Relaxed structures from a DFT study of cyclo[CCH(O)CH2CH2CCHCH2CH] adsorbed on Ru(0001)

They can include metastable forms and reference structures, such as a clean host or a free molecule. Learned potentials proposed many of the starting structures, and made any amorphous part.

A slab (C8H9ORu64), relaxed in rev-vdW-DF2 with the first 32 atoms held:
82
Lattice="10.8425 0 0 -5.4212 9.3898 0 0 0 25" pbc="T T F"
Ru 0 1.565 6
Ru 2.711 1.565 6
Ru 5.421 1.565 6
Ru 8.132 1.565 6
Ru -1.355 3.912 6
Ru 1.355 3.912 6
Ru 4.066 3.912 6
Ru 6.777 3.912 6
Ru -2.711 6.26 6
Ru 0 6.26 6
Ru 2.711 6.26 6
Ru 5.421 6.26 6
Ru -4.066 8.607 6
Ru -1.355 8.607 6
Ru 1.355 8.607 6
Ru 4.066 8.607 6
Ru 1.355 0.783 8.138
Ru 4.066 0.783 8.138
Ru 6.777 0.783 8.138
Ru 9.487 0.783 8.138
Ru 0 3.13 8.138
Ru 2.711 3.13 8.138
Ru 5.421 3.13 8.138
Ru 8.132 3.13 8.138
Ru -1.355 5.477 8.138
Ru 1.355 5.477 8.138
Ru 4.066 5.477 8.138
Ru 6.777 5.477 8.138
Ru -2.711 7.825 8.138
Ru 0 7.825 8.138
Ru 2.711 7.825 8.138
Ru 5.421 7.825 8.138
Ru 0.016 1.569 10.242
Ru 1.363 3.91 10.245
Ru 2.712 6.257 10.244
Ru 4.07 8.589 10.242
Ru 2.72 1.57 10.258
Ru 5.417 1.567 10.279
Ru 8.131 1.574 10.27
Ru -1.352 3.905 10.273
Ru 4.078 3.902 10.282
Ru 6.771 3.913 10.264
Ru -2.71 6.256 10.264
Ru 0.006 6.254 10.278
Ru 5.423 6.251 10.262
Ru -4.069 8.609 10.267
Ru -1.352 8.608 10.265
Ru 1.366 8.597 10.279
Ru 4.041 0.777 12.33
Ru 6.742 0.773 12.335
Ru 2.723 3.144 12.33
Ru 5.381 3.148 12.332
Ru -1.335 5.5 12.333
Ru 1.359 5.48 12.324
Ru 4.056 5.458 12.324
Ru 6.758 5.509 12.32
Ru -2.692 7.818 12.332
Ru -0.02 7.811 12.333
Ru 1.373 0.779 12.383
Ru 9.453 0.797 12.4
Ru -0.027 3.111 12.393
Ru 8.132 3.145 12.371
Ru 5.433 7.81 12.383
Ru 2.708 7.852 12.404
C -0.553 1.879 14.004
C 3.505 8.935 14.005
O 8.212 3.143 14.33
C 0.639 1.101 14.408
C 4.773 8.279 14.399
H 7.05 0.563 14.508
H 1.405 1.694 14.938
H 4.63 7.322 14.933
C 7.978 0.17 15.013
C 9.25 2.419 14.975
H -4.045 8.581 15.122
C -4.998 9.134 15.082
H -1.082 3.121 15.671
H 2.17 8.779 15.697
C 8.591 1.316 15.832
H -5.288 9.294 16.145
H 7.801 1.796 16.432
H 9.334 0.916 16.538

A slab (C8H9ORu64), relaxed in rev-vdW-DF2 with the first 32 atoms held:
82
Lattice="10.8425 0 0 -5.4212 9.3898 0 0 0 25" pbc="T T F"
Ru 0 1.565 6
Ru 2.711 1.565 6
Ru 5.421 1.565 6
Ru 8.132 1.565 6
Ru -1.355 3.912 6
Ru 1.355 3.912 6
Ru 4.066 3.912 6
Ru 6.777 3.912 6
Ru -2.711 6.26 6
Ru 0 6.26 6
Ru 2.711 6.26 6
Ru 5.421 6.26 6
Ru -4.066 8.607 6
Ru -1.355 8.607 6
Ru 1.355 8.607 6
Ru 4.066 8.607 6
Ru 1.355 0.783 8.138
Ru 4.066 0.783 8.138
Ru 6.777 0.783 8.138
Ru 9.487 0.783 8.138
Ru 0 3.13 8.138
Ru 2.711 3.13 8.138
Ru 5.421 3.13 8.138
Ru 8.132 3.13 8.138
Ru -1.355 5.477 8.138
Ru 1.355 5.477 8.138
Ru 4.066 5.477 8.138
Ru 6.777 5.477 8.138
Ru -2.711 7.825 8.138
Ru 0 7.825 8.138
Ru 2.711 7.825 8.138
Ru 5.421 7.825 8.138
Ru 2.699 1.57 10.248
Ru -1.348 3.897 10.24
Ru -0.007 1.561 10.28
Ru 5.435 1.585 10.26
Ru 8.127 1.567 10.289
Ru 1.363 3.913 10.266
Ru 4.076 3.906 10.267
Ru 6.783 3.913 10.288
Ru -0.014 6.247 10.259
Ru -2.697 6.264 10.262
Ru 2.712 6.258 10.264
Ru 5.436 6.261 10.277
Ru -4.032 8.602 10.268
Ru -1.352 8.601 10.253
Ru 1.37 8.615 10.252
Ru 4.073 8.612 10.274
Ru 4.01 0.844 12.328
Ru 9.478 0.795 12.33
Ru -0.001 3.15 12.32
Ru 8.137 3.126 12.337
Ru 2.708 3.156 12.327
Ru 5.415 3.154 12.336
Ru 1.368 5.464 12.313
Ru 4.042 5.472 12.325
Ru 2.76 7.814 12.307
Ru 5.377 7.831 12.315
Ru 0.089 7.851 12.31
Ru 6.734 0.747 12.389
Ru 1.308 0.783 12.35
Ru -1.362 5.466 12.382
Ru 6.744 5.495 12.374
Ru -2.66 7.849 12.636
O 0.605 8.866 14.073
C -1.783 9.289 14.087
C -1.797 6.343 14.154
H 6.918 5.732 14.338
C -3.196 6.622 14.335
H 1.537 0.508 14.385
C -3.162 9.024 14.395
H 0.224 6.217 14.846
C -0.547 9.052 14.92
C -0.759 6.516 15.243
C -3.685 7.807 15.184
H 6.055 7.835 15.175
H 5.036 0.596 15.498
C -0.611 7.893 15.914
H -1.01 5.771 16.022
H -3.366 7.764 16.241
H 0.324 7.893 16.498
H -1.426 8.093 16.625

A slab (C8H9ORu64), relaxed in rev-vdW-DF2 with the first 32 atoms held:
82
Lattice="10.8425 0 0 -5.4212 9.3898 0 0 0 25" pbc="T T F"
Ru 0 1.565 6
Ru 2.711 1.565 6
Ru 5.421 1.565 6
Ru 8.132 1.565 6
Ru -1.355 3.912 6
Ru 1.355 3.912 6
Ru 4.066 3.912 6
Ru 6.777 3.912 6
Ru -2.711 6.26 6
Ru 0 6.26 6
Ru 2.711 6.26 6
Ru 5.421 6.26 6
Ru -4.066 8.607 6
Ru -1.355 8.607 6
Ru 1.355 8.607 6
Ru 4.066 8.607 6
Ru 1.355 0.783 8.138
Ru 4.066 0.783 8.138
Ru 6.777 0.783 8.138
Ru 9.487 0.783 8.138
Ru 0 3.13 8.138
Ru 2.711 3.13 8.138
Ru 5.421 3.13 8.138
Ru 8.132 3.13 8.138
Ru -1.355 5.477 8.138
Ru 1.355 5.477 8.138
Ru 4.066 5.477 8.138
Ru 6.777 5.477 8.138
Ru -2.711 7.825 8.138
Ru 0 7.825 8.138
Ru 2.711 7.825 8.138
Ru 5.421 7.825 8.138
Ru 0.018 1.581 10.231
Ru 2.708 6.258 10.248
Ru 4.069 8.589 10.25
Ru 2.729 1.565 10.251
Ru 5.428 1.566 10.286
Ru 8.138 1.567 10.276
Ru -1.351 3.899 10.253
Ru 1.353 3.898 10.279
Ru 4.074 3.899 10.281
Ru 6.768 3.909 10.259
Ru 5.424 6.249 10.26
Ru -2.703 6.255 10.276
Ru 0.007 6.251 10.275
Ru -4.063 8.614 10.265
Ru -1.348 8.611 10.266
Ru 1.37 8.595 10.277
Ru 4.07 0.78 12.328
Ru 6.754 0.785 12.338
Ru 2.714 3.143 12.327
Ru 5.428 3.146 12.329
Ru 4.061 5.445 12.323
Ru -1.341 5.492 12.331
Ru 1.376 5.493 12.332
Ru 6.77 5.494 12.317
Ru -2.694 7.826 12.324
Ru -0.015 7.817 12.33
Ru 9.478 0.737 12.382
Ru 1.383 0.753 12.376
Ru 8.119 3.135 12.356
Ru 5.422 7.77 12.368
Ru 2.701 7.873 12.416
Ru -0.017 3.193 12.459
C -0.17 1.553 13.896
C 3.525 8.966 14.021
O -1.557 3.459 14.052
C 0.897 0.705 14.443
C 4.696 8.129 14.387
H 7.197 0.778 14.522
C -0.988 2.397 14.855
H 4.422 7.191 14.901
C 8.122 0.379 15.015
H 1.648 1.246 15.042
C -4.964 8.797 15.099
H -4.117 8.093 15.168
H -0.311 2.907 15.57
C 8.856 1.569 15.69
H 2.312 9.105 15.813
H 8.109 2.269 16.101
H 5.582 9.016 16.152
H 9.427 1.183 16.55

A slab (C8H9ORu64), relaxed in rev-vdW-DF2 with the first 32 atoms held:
82
Lattice="10.8425 0 0 -5.4212 9.3898 0 0 0 25" pbc="T T F"
Ru 0 1.565 6
Ru 2.711 1.565 6
Ru 5.421 1.565 6
Ru 8.132 1.565 6
Ru -1.355 3.912 6
Ru 1.355 3.912 6
Ru 4.066 3.912 6
Ru 6.777 3.912 6
Ru -2.711 6.26 6
Ru 0 6.26 6
Ru 2.711 6.26 6
Ru 5.421 6.26 6
Ru -4.066 8.607 6
Ru -1.355 8.607 6
Ru 1.355 8.607 6
Ru 4.066 8.607 6
Ru 1.355 0.783 8.138
Ru 4.066 0.783 8.138
Ru 6.777 0.783 8.138
Ru 9.487 0.783 8.138
Ru 0 3.13 8.138
Ru 2.711 3.13 8.138
Ru 5.421 3.13 8.138
Ru 8.132 3.13 8.138
Ru -1.355 5.477 8.138
Ru 1.355 5.477 8.138
Ru 4.066 5.477 8.138
Ru 6.777 5.477 8.138
Ru -2.711 7.825 8.138
Ru 0 7.825 8.138
Ru 2.711 7.825 8.138
Ru 5.421 7.825 8.138
Ru 1.356 3.903 10.235
Ru 2.741 6.265 10.215
Ru -0.002 1.558 10.27
Ru 2.731 1.564 10.267
Ru 5.428 1.56 10.263
Ru 8.143 1.558 10.275
Ru -1.357 3.908 10.269
Ru 4.069 3.909 10.29
Ru 6.788 3.91 10.268
Ru -2.692 6.246 10.264
Ru 0.001 6.245 10.256
Ru 5.424 6.253 10.29
Ru -4.061 8.597 10.294
Ru -1.373 8.609 10.259
Ru 1.38 8.602 10.273
Ru 4.064 8.605 10.26
Ru 1.354 0.745 12.313
Ru 4.068 0.804 12.315
Ru 6.796 0.829 12.324
Ru 9.465 0.754 12.333
Ru 0.027 3.073 12.347
Ru 5.429 3.117 12.326
Ru 8.114 3.126 12.334
Ru 6.789 5.466 12.332
Ru -2.744 7.803 12.326
Ru 5.423 7.823 12.329
Ru -0.019 7.888 12.326
Ru 2.674 3.095 12.357
Ru 1.342 5.47 12.359
Ru 4.106 5.467 12.351
Ru -1.323 5.507 12.498
Ru 2.707 7.83 12.479
C 2.353 6.334 13.95
O 1.325 2.864 14.042
C 0.243 5.021 13.994
H -0.46 8.365 14.011
H 3.81 4.737 14.442
C 1.655 7.506 14.419
C -0.542 6.115 14.492
C 0.141 7.472 14.593
C 0.873 3.956 14.867
C 3.071 5.426 14.926
H 2.159 8.13 15.173
H -1.264 5.918 15.299
H 0.134 3.532 15.577
H -0.115 7.941 15.562
C 2.027 4.569 15.696
H 3.651 6.025 15.652
H 2.538 3.746 16.221
H 1.559 5.212 16.462

A slab (C8H9ORu64), relaxed in rev-vdW-DF2 with the first 32 atoms held:
82
Lattice="10.8425 0 0 -5.4212 9.3898 0 0 0 25" pbc="T T F"
Ru 0 1.565 6
Ru 2.711 1.565 6
Ru 5.421 1.565 6
Ru 8.132 1.565 6
Ru -1.355 3.912 6
Ru 1.355 3.912 6
Ru 4.066 3.912 6
Ru 6.777 3.912 6
Ru -2.711 6.26 6
Ru 0 6.26 6
Ru 2.711 6.26 6
Ru 5.421 6.26 6
Ru -4.066 8.607 6
Ru -1.355 8.607 6
Ru 1.355 8.607 6
Ru 4.066 8.607 6
Ru 1.355 0.783 8.138
Ru 4.066 0.783 8.138
Ru 6.777 0.783 8.138
Ru 9.487 0.783 8.138
Ru 0 3.13 8.138
Ru 2.711 3.13 8.138
Ru 5.421 3.13 8.138
Ru 8.132 3.13 8.138
Ru -1.355 5.477 8.138
Ru 1.355 5.477 8.138
Ru 4.066 5.477 8.138
Ru 6.777 5.477 8.138
Ru -2.711 7.825 8.138
Ru 0 7.825 8.138
Ru 2.711 7.825 8.138
Ru 5.421 7.825 8.138
Ru 1.37 3.921 10.243
Ru 5.424 6.261 10.246
Ru 4.07 8.591 10.242
Ru 0 1.573 10.269
Ru 2.718 1.564 10.266
Ru 5.434 1.567 10.274
Ru 8.136 1.563 10.267
Ru -1.33 3.903 10.267
Ru 4.078 3.911 10.284
Ru 6.791 3.916 10.257
Ru -2.723 6.258 10.262
Ru 0.027 6.264 10.26
Ru 2.714 6.251 10.277
Ru -4.069 8.598 10.273
Ru -1.352 8.6 10.26
Ru 1.358 8.612 10.269
Ru 1.365 0.771 12.325
Ru 4.03 0.769 12.32
Ru 2.707 3.126 12.321
Ru -1.352 5.545 12.344
Ru 1.382 5.481 12.327
Ru 4.061 5.483 12.325
Ru -0.002 7.811 12.312
Ru 2.701 7.794 12.322
Ru 5.425 7.832 12.324
Ru -2.731 7.851 12.327
Ru 6.759 0.757 12.36
Ru 9.506 0.78 12.369
Ru 0.039 3.075 12.411
Ru 5.38 3.12 12.351
Ru 6.759 5.45 12.405
Ru 8.194 3.189 12.5
C 8.936 1.87 14.011
C 7.35 4.367 14.096
H -1.829 5.772 14.121
C -2.091 4.624 14.231
O 6.873 0.618 14.303
C -0.698 2.625 14.438
H 5.584 3.173 14.514
C 7.876 1.364 14.973
H 0.06 2.033 14.98
C 6.487 3.587 15.051
C -1.041 3.955 15.108
H -0.153 4.605 15.16
H 8.378 0.676 15.692
C 7.156 2.438 15.825
H 6.029 4.291 15.773
H -1.391 3.816 16.148
H 6.375 1.906 16.392
H 7.857 2.844 16.568
